Relaxed surfaces of PtFe4 (I4/mmm)

Miller indices refer to the conventional cell with roughly a = 2.8 Å, c = 15.7 Å. A slab's termination, or an adsorbate's site, needn't be the most stable one. Unless it was free, the lattice is the bulk crystal's, which may come from another functional.

A (105) slab (20 Fe and 5 Pt atoms, net moment 60.4 μB), relaxed in r2SCAN:
25
Lattice="2.8961 0 0 -1.4481 10.4719 0 0 0 22.7951" pbc="T T F"
Fe 0 4.422 7.095
Fe 0 0.313 7.301
Fe 1.448 2.365 7.272
Pt 1.448 6.614 7.296
Fe 0 8.754 7.262
Fe 0 2.318 9.199
Fe 1.448 0.282 9.293
Pt 1.448 4.49 9.304
Fe 1.448 8.742 9.33
Fe 0 6.717 9.386
Fe 0 0.261 11.304
Pt 1.448 2.462 11.398
Fe 1.448 6.682 11.42
Fe 0 8.714 11.375
Fe 0 4.663 11.491
Fe 1.448 8.68 13.409
Pt 1.448 0.435 13.491
Fe 1.448 4.643 13.502
Fe 0 6.655 13.465
Fe 0 2.607 13.597
Fe 1.448 2.56 15.523
Fe 0 4.612 15.494
Fe 1.448 6.642 15.534
Pt 0 8.782 15.499
Fe 0 0.503 15.7

A (001) slab (8 Fe and 2 Pt atoms, net moment 24.3 μB), relaxed in r2SCAN with the first 4 atoms held:
10
Lattice="2.8961 0 0 0 2.8961 0 0 0 27.6893" pbc="T T F"
Fe 1.448 1.448 11.352
Pt 0 0 13.014
Fe 1.448 1.448 14.676
Fe 0 0 16.08
Fe 0 0 7.184
Fe 1.448 1.448 8.511
Fe 0 0 9.956
Fe 1.448 1.448 17.49
Fe 0 0 18.949
Pt 1.448 1.448 20.443

A (107) slab (24 Fe and 6 Pt atoms, net moment 73.1 μB), relaxed in r2SCAN:
30
Lattice="2.8961 0 0 -1.4481 12.6485 0 0 0 24.3319" pbc="T T F"
Fe 0 7.25 7.344
Fe 1.448 9.278 7.486
Pt 0 11.402 7.963
Fe 0 0.861 8.196
Fe 1.448 2.851 8.518
Fe 0 4.877 8.725
Fe 1.448 6.855 9.21
Pt 0 8.991 9.683
Fe 1.448 11.19 10.045
Fe 1.448 0.562 10.251
Fe 0 2.564 10.478
Fe 1.448 4.614 10.691
Pt 0 6.753 11.441
Fe 1.448 8.883 11.865
Fe 0 10.889 12.062
Fe 0 0.25 12.27
Fe 1.448 2.255 12.467
Pt 0 4.386 12.89
Fe 1.448 6.524 13.641
Fe 0 8.574 13.854
Fe 1.448 10.577 14.081
Fe 0 12.597 14.287
Pt 0 2.147 14.649
Fe 1.448 4.283 15.122
Fe 0 6.261 15.607
Fe 1.448 8.287 15.814
Fe 0 10.277 16.136
Pt 1.448 12.385 16.369
Fe 1.448 1.86 16.846
Fe 0 3.888 16.988

A (118) slab (32 Fe and 8 Pt atoms, net moment 97.9 μB), relaxed in r2SCAN:
40
Lattice="4.0957 0 0 2.0479 11.1507 0 0 0 24.9984" pbc="T T F"
Fe 4.096 2.07 7.326
Fe 2.048 10.681 7.519
Fe 2.048 5.512 7.838
Pt 2.048 8.188 7.85
Fe 2.048 3.08 8.302
Fe 2.048 0.633 8.464
Fe 4.096 9.307 8.739
Pt 4.096 6.596 8.963
Fe 4.096 4.056 9.097
Fe 4.096 1.565 9.595
Fe 2.048 10.256 9.902
Fe 2.048 7.772 10.262
Pt 2.048 5.153 10.414
Fe 2.048 2.518 10.614
Fe 2.048 0.052 10.959
Fe 4.096 8.74 11.272
Fe 4.096 6.278 11.596
Pt 4.096 3.64 11.775
Fe 4.096 1.001 11.999
Fe 2.048 9.691 12.329
Fe 2.048 7.213 12.669
Fe 2.048 4.752 13
Pt 2.048 2.113 13.224
Fe 4.096 10.626 13.403
Fe 4.096 8.164 13.727
Fe 4.096 5.701 14.039
Fe 4.096 3.235 14.384
Pt 4.096 0.6 14.584
Fe 2.048 9.132 14.736
Fe 2.048 6.647 15.096
Fe 2.048 4.189 15.404
Fe 2.048 1.697 15.901
Pt 4.096 10.307 16.035
Fe 4.096 7.597 16.259
Fe 4.096 5.12 16.534
Fe 4.096 2.673 16.697
Pt 2.048 8.716 17.149
Fe 4.096 0.241 17.161
Fe 2.048 6.223 17.479
Fe 2.048 3.683 17.673
